Relaxed surfaces of VW3 (Immm)

Miller indices refer to the conventional cell with roughly a = 3.1 Å, b = 4.4 Å, c = 8.8 Å. A slab's termination, or an adsorbate's site, needn't be the most stable one. Unless it was free, the lattice is the bulk crystal's, which may come from another functional.

A (001) slab (4 V and 12 W atoms), relaxed in r2SCAN with the first 8 atoms held:
16
Lattice="3.1265 0 0 0 4.4215 0 0 0 30.1631" pbc="T T F"
W 1.563 0 11.792
W 0 2.211 11.774
V 0 0 13.985
W 1.563 2.211 13.985
W 1.563 0 16.178
W 0 2.211 16.196
W 0 0 18.389
V 1.563 2.211 18.389
W 1.563 0 7.426
W 0 2.211 7.454
W 0 0 9.574
V 1.563 2.211 9.57
W 1.563 0 20.603
W 0 2.211 20.595
V 0 0 22.717
W 1.563 2.211 22.741

A (010) slab (7 V and 21 W atoms), relaxed in r2SCAN:
28
Lattice="3.1265 0 0 0 8.8081 0 0 0 28.0044" pbc="T T F"
W 1.563 0 7.441
W 0 2.199 7.416
W 0 6.609 7.416
V 1.563 4.404 7.474
V 0 0 9.58
W 1.563 2.185 9.573
W 0 4.404 9.585
W 1.563 6.623 9.573
W 1.563 0 11.797
W 0 2.21 11.793
V 1.563 4.404 11.794
W 0 6.598 11.793
V 0 0 14.002
W 1.563 2.192 14.002
W 0 4.404 14.002
W 1.563 6.616 14.002
W 1.563 0 16.207
W 0 2.21 16.211
V 1.563 4.404 16.21
W 0 6.598 16.211
V 0 0 18.424
W 1.563 2.185 18.432
W 0 4.404 18.419
W 1.563 6.623 18.432
V 1.563 4.404 20.531
W 1.563 0 20.564
W 0 2.199 20.588
W 0 6.609 20.588

A (112) slab (7 V and 21 W atoms), relaxed in r2SCAN:
28
Lattice="5.1698 0 0 0.9453 5.3321 0 0 0 28.0004" pbc="T T F"
W 2.827 1.334 7.434
W 5.628 2.656 7.436
W 3.295 4.004 7.428
V 5.155 0.011 7.462
W 1.394 0.676 9.577
V 4.221 1.999 9.575
W 1.88 3.335 9.581
W 4.694 4.664 9.583
W 5.164 0.001 11.801
W 2.807 1.337 11.794
W 5.617 2.671 11.79
V 3.278 4.003 11.795
V 1.388 0.671 14
W 4.217 2.002 14.005
W 1.861 3.337 14
W 4.675 4.671 13.995
W 5.139 0.004 16.207
W 2.783 1.34 16.199
V 5.614 2.67 16.205
W 3.275 4.003 16.211
W 1.382 0.665 18.423
W 4.198 2.009 18.418
W 1.842 3.339 18.42
V 4.67 4.675 18.425
V 2.792 1.33 20.538
W 5.119 0.007 20.566
W 5.597 2.669 20.573
W 3.263 4.017 20.564

A (011) slab (4 V and 12 W atoms), relaxed in r2SCAN with the first 6 atoms held:
16
Lattice="3.1265 0 0 1.5633 4.9278 0 0 0 29.5623" pbc="T T F"
W 1.563 0.024 12.305
W 1.563 2.975 13.297
W 3.127 0.999 14.289
V 3.127 3.967 15.273
W 1.563 2.007 16.257
W 3.127 0.031 17.249
V 1.564 4.876 7.58
W 3.126 3.009 8.357
W 1.563 1 9.327
W 1.563 3.93 10.349
V 3.127 1.976 11.331
W 3.127 2.987 18.237
V 1.564 1.028 19.21
W 1.564 3.999 20.221
W 3.127 1.978 21.189
W 1.564 0.125 22.028

A (110) slab (6 V and 18 W atoms), relaxed in r2SCAN with the first 8 atoms held:
24
Lattice="5.1698 0 0 -2.3337 4.6131 0 0 0 28.7803" pbc="T T F"
W 2.829 0.38 12.476
W -0.938 2.696 12.476
V 0 0 13.752
W 1.418 2.307 13.752
W 3.774 1.918 15.028
W 0.007 4.233 15.028
V 0.945 1.538 16.305
W 2.364 3.844 16.305
W 3.735 1.854 7.503
W -0.032 4.169 7.503
V 0.941 1.531 8.638
W 2.361 3.84 8.621
W 3.293 1.179 9.907
W -0.434 3.47 9.907
W 0.477 0.777 11.189
V 1.898 3.088 11.19
W 3.282 1.15 17.588
W -0.456 3.447 17.588
W 0.469 0.762 18.861
V 1.885 3.066 18.885
W 2.831 0.398 20.143
W -0.923 2.706 20.143
V 0.054 0.088 21.216
W 1.492 2.427 21.214

A (114) slab (7 V and 21 W atoms), relaxed in r2SCAN with the first 12 atoms held:
28
Lattice="5.4152 0 0 0.9026 6.7426 0 0 0 25.5848" pbc="T T F"
W 0.903 5.287 10.718
W 3.61 5.276 10.705
V 0.902 0.944 11.545
W 3.61 0.944 11.545
W 1.805 3.343 12.372
W 4.513 3.354 12.386
W 2.708 5.753 13.213
V 5.415 5.753 13.213
W 5.415 1.41 14.04
W 2.708 1.421 14.053
W 0.902 3.82 14.88
V 3.61 3.82 14.88
W 0.807 2.463 7.531
W 3.506 2.477 7.583
W 1.763 4.807 8.276
V 4.451 4.797 8.292
W 4.529 0.436 9.01
W 1.834 0.459 9.014
V 2.712 2.864 9.87
W 5.414 2.863 9.881
W 1.811 6.237 15.714
W 4.522 6.221 15.7
V 1.793 1.902 16.551
W 4.491 1.925 16.58
W 2.767 4.28 17.322
W 5.486 4.288 17.34
V 0.973 6.679 18.013
W 3.687 6.67 18.017
